Relaxed crystal structures

Y2HgTe (Cmcm), relaxed in r2SCAN+rVV10:
{"group": "Cmcm", "cell": {"a": 4.227, "b": 23.612, "c": 4.412}, "sites": [["Y", "4c", 0, 0.0634, 0.25], ["Y", "4c", 0, 0.3274, 0.25], ["Hg", "4c", 0, 0.4567, 0.25], ["Te", "4c", 0, 0.1937, 0.25]]}

Y2TlTe (Cmcm), relaxed in r2SCAN+rVV10:
{"group": "Cmcm", "cell": {"a": 4.457, "b": 23.66, "c": 4.304}, "sites": [["Y", "4c", 0, 0.0635, 0.25], ["Y", "4c", 0, 0.3239, 0.25], ["Tl", "4c", 0, 0.4539, 0.25], ["Te", "4c", 0, 0.1925, 0.25]]}

Y2MgTe (Cmcm), relaxed in r2SCAN+rVV10:
{"group": "Cmcm", "cell": {"a": 4.253, "b": 24.628, "c": 4.411}, "sites": [["Y", "4c", 0, 0.0737, 0.25], ["Y", "4c", 0, 0.3261, 0.25], ["Mg", "4c", 0, 0.4601, 0.25], ["Te", "4c", 0, 0.1979, 0.25]]}

Y2TlTe (Cmcm), relaxed in r2SCANh:
{"group": "Cmcm", "cell": {"a": 4.484, "b": 23.722, "c": 4.312}, "sites": [["Y", "4c", 0, 0.0634, 0.25], ["Y", "4c", 0, 0.3243, 0.25], ["Tl", "4c", 0, 0.4539, 0.25], ["Te", "4c", 0, 0.1926, 0.25]]}
